Relaxed surfaces of PdSe2 (Pa-3)

Miller indices refer to the conventional cell with roughly a = 6.1 Å. A slab's termination, or an adsorbate's site, needn't be the most stable one. Unless it was free, the lattice is the bulk crystal's, which may come from another functional.

A (100) slab with S added as an adsorbate (Pd8SSe16), relaxed in RPBE with the first 12 atoms held:
25
Lattice="6.3371 0 0 0 6.3371 0 0 0 25.1891" pbc="T T F"
Se 2.41 0.821 5.7
Se 0.758 3.989 5.7
Pd 0.047 0.036 6.434
Pd 3.121 3.204 6.434
Se 5.624 2.485 6.93
Se 3.882 5.653 6.93
Se 2.468 2.396 9.061
Se 0.7 5.565 9.061
Pd 0.008 3.115 9.715
Pd 3.161 6.283 9.715
Se 5.626 0.653 10.395
Se 3.88 3.821 10.395
Se 2.474 0.682 12.27
Se 0.711 3.841 12.251
Pd 3.195 3.154 12.972
Pd 0.02 6.304 12.952
Se 5.65 2.433 13.617
Se 3.904 5.609 13.603
Se 2.531 2.453 15.515
Se 0.706 5.59 15.618
Pd 3.162 0.049 16.167
Pd 0.156 3.078 16.236
Se 5.63 0.751 16.948
Se 3.16 4.149 17.34
S 5.13 3.546 18.073

A (100) slab with S added as an adsorbate (Pd8SSe16), relaxed in RPBE with the first 12 atoms held:
25
Lattice="6.3371 0 0 0 6.3371 0 0 0 25.1891" pbc="T T F"
Se 2.41 0.821 5.7
Se 0.758 3.989 5.7
Pd 0.047 0.036 6.434
Pd 3.121 3.204 6.434
Se 5.624 2.485 6.93
Se 3.882 5.653 6.93
Se 2.468 2.396 9.061
Se 0.7 5.565 9.061
Pd 0.008 3.115 9.715
Pd 3.161 6.283 9.715
Se 5.626 0.653 10.395
Se 3.88 3.821 10.395
Se 2.436 0.629 12.392
Se 0.68 3.786 12.36
Pd 3.17 3.09 12.951
Pd 6.293 6.247 13.013
Se 5.571 2.355 13.679
Se 3.849 5.498 13.696
Se 0.669 5.507 15.906
Se 2.205 2.198 16.093
Pd 6.189 3.1 16.474
Pd 3.102 6.196 16.474
Se 5.487 0.721 17.097
Se 4.342 4.306 17.723
S 2.819 2.738 18.184

A (100) slab with S added as an adsorbate (Pd8SSe16), relaxed in RPBE with the first 12 atoms held:
25
Lattice="6.3371 0 0 0 6.3371 0 0 0 25.1891" pbc="T T F"
Se 2.41 0.821 5.7
Se 0.758 3.989 5.7
Pd 0.047 0.036 6.434
Pd 3.121 3.204 6.434
Se 5.624 2.485 6.93
Se 3.882 5.653 6.93
Se 2.468 2.396 9.061
Se 0.7 5.565 9.061
Pd 0.008 3.115 9.715
Pd 3.161 6.283 9.715
Se 5.626 0.653 10.395
Se 3.88 3.821 10.395
Se 2.482 0.677 12.265
Se 0.727 3.849 12.256
Pd 0.021 6.323 12.943
Pd 3.187 3.143 12.976
Se 5.658 2.446 13.619
Se 3.913 5.609 13.595
Se 2.454 2.489 15.583
Se 0.752 5.716 15.68
Pd 3.264 0.145 16.182
Pd 0.042 3.24 16.163
Se 5.647 0.866 16.95
Se 4.074 4.118 16.93
S 3.829 3.803 18.984

A (100) slab with OH added as an adsorbate (HOPd8Se16), relaxed in r2SCAN with the first 12 atoms held:
26
Lattice="6.2368 0 0 0 6.2368 0 0 0 25.0155" pbc="T T F"
Se 2.372 2.299 5.742
Se 0.746 5.417 5.742
Pd 0.048 3.067 6.476
Pd 3.071 6.186 6.476
Se 5.533 0.664 6.96
Se 3.822 3.783 6.96
Se 2.429 0.77 9.026
Se 0.69 3.888 9.026
Pd -0.001 0.068 9.652
Pd 3.119 3.187 9.652
Se 5.537 2.486 10.336
Se 3.819 5.605 10.336
Se 2.422 2.446 12.109
Se 0.7 5.56 12.13
Pd 3.1 0.035 12.831
Pd 0.016 3.135 12.859
Se 3.805 3.857 13.412
Se 5.549 0.694 13.527
Se 2.403 0.7 15.341
Se 0.662 3.776 15.324
Pd 6.132 0.045 15.864
Pd 3.106 3.128 15.881
Se 5.442 2.431 16.626
Se 3.725 5.485 16.647
O 0.357 5.718 17.734
H 0.357 0.269 18.291

A (100) slab with OH added as an adsorbate (HOPd8Se16), relaxed in r2SCAN with the first 12 atoms held:
26
Lattice="6.2368 0 0 0 6.2368 0 0 0 25.0155" pbc="T T F"
Se 2.372 2.299 5.742
Se 0.746 5.417 5.742
Pd 0.048 3.067 6.476
Pd 3.071 6.186 6.476
Se 5.533 0.664 6.96
Se 3.822 3.783 6.96
Se 2.429 0.77 9.026
Se 0.69 3.888 9.026
Pd -0.001 0.068 9.652
Pd 3.119 3.187 9.652
Se 5.537 2.486 10.336
Se 3.819 5.605 10.336
Se 2.417 2.443 12.117
Se 0.664 5.582 12.139
Pd 3.082 0.011 12.833
Pd 6.234 3.167 12.792
Se 5.494 0.733 13.473
Se 3.798 3.817 13.466
Se 0.621 3.662 15.292
Se 2.239 0.481 15.502
Pd 3.005 2.835 15.946
Pd 6.009 5.984 15.98
Se 3.731 5.142 16.655
Se 5.119 1.944 17.036
H 3.9 0.543 18.447
O 4.335 1.401 18.596

A (100) slab with OH added as an adsorbate (HOPd8Se16), relaxed in r2SCAN with the first 12 atoms held:
26
Lattice="6.2368 0 0 0 6.2368 0 0 0 25.0155" pbc="T T F"
Se 2.372 2.299 5.742
Se 0.746 5.417 5.742
Pd 0.048 3.067 6.476
Pd 3.071 6.186 6.476
Se 5.533 0.664 6.96
Se 3.822 3.783 6.96
Se 2.429 0.77 9.026
Se 0.69 3.888 9.026
Pd -0.001 0.068 9.652
Pd 3.119 3.187 9.652
Se 5.537 2.486 10.336
Se 3.819 5.605 10.336
Se 2.42 2.451 12.12
Se 0.664 5.587 12.145
Pd 3.08 0.022 12.837
Pd 6.236 3.173 12.801
Se 5.491 0.738 13.477
Se 3.801 3.832 13.463
Se 0.622 3.657 15.322
Se 2.238 0.501 15.503
Pd 3.008 2.881 15.935
Pd 5.989 5.999 15.974
Se 3.709 5.176 16.675
Se 5.15 1.982 16.982
O 4.139 1.435 18.463
H 4.766 1.016 19.068
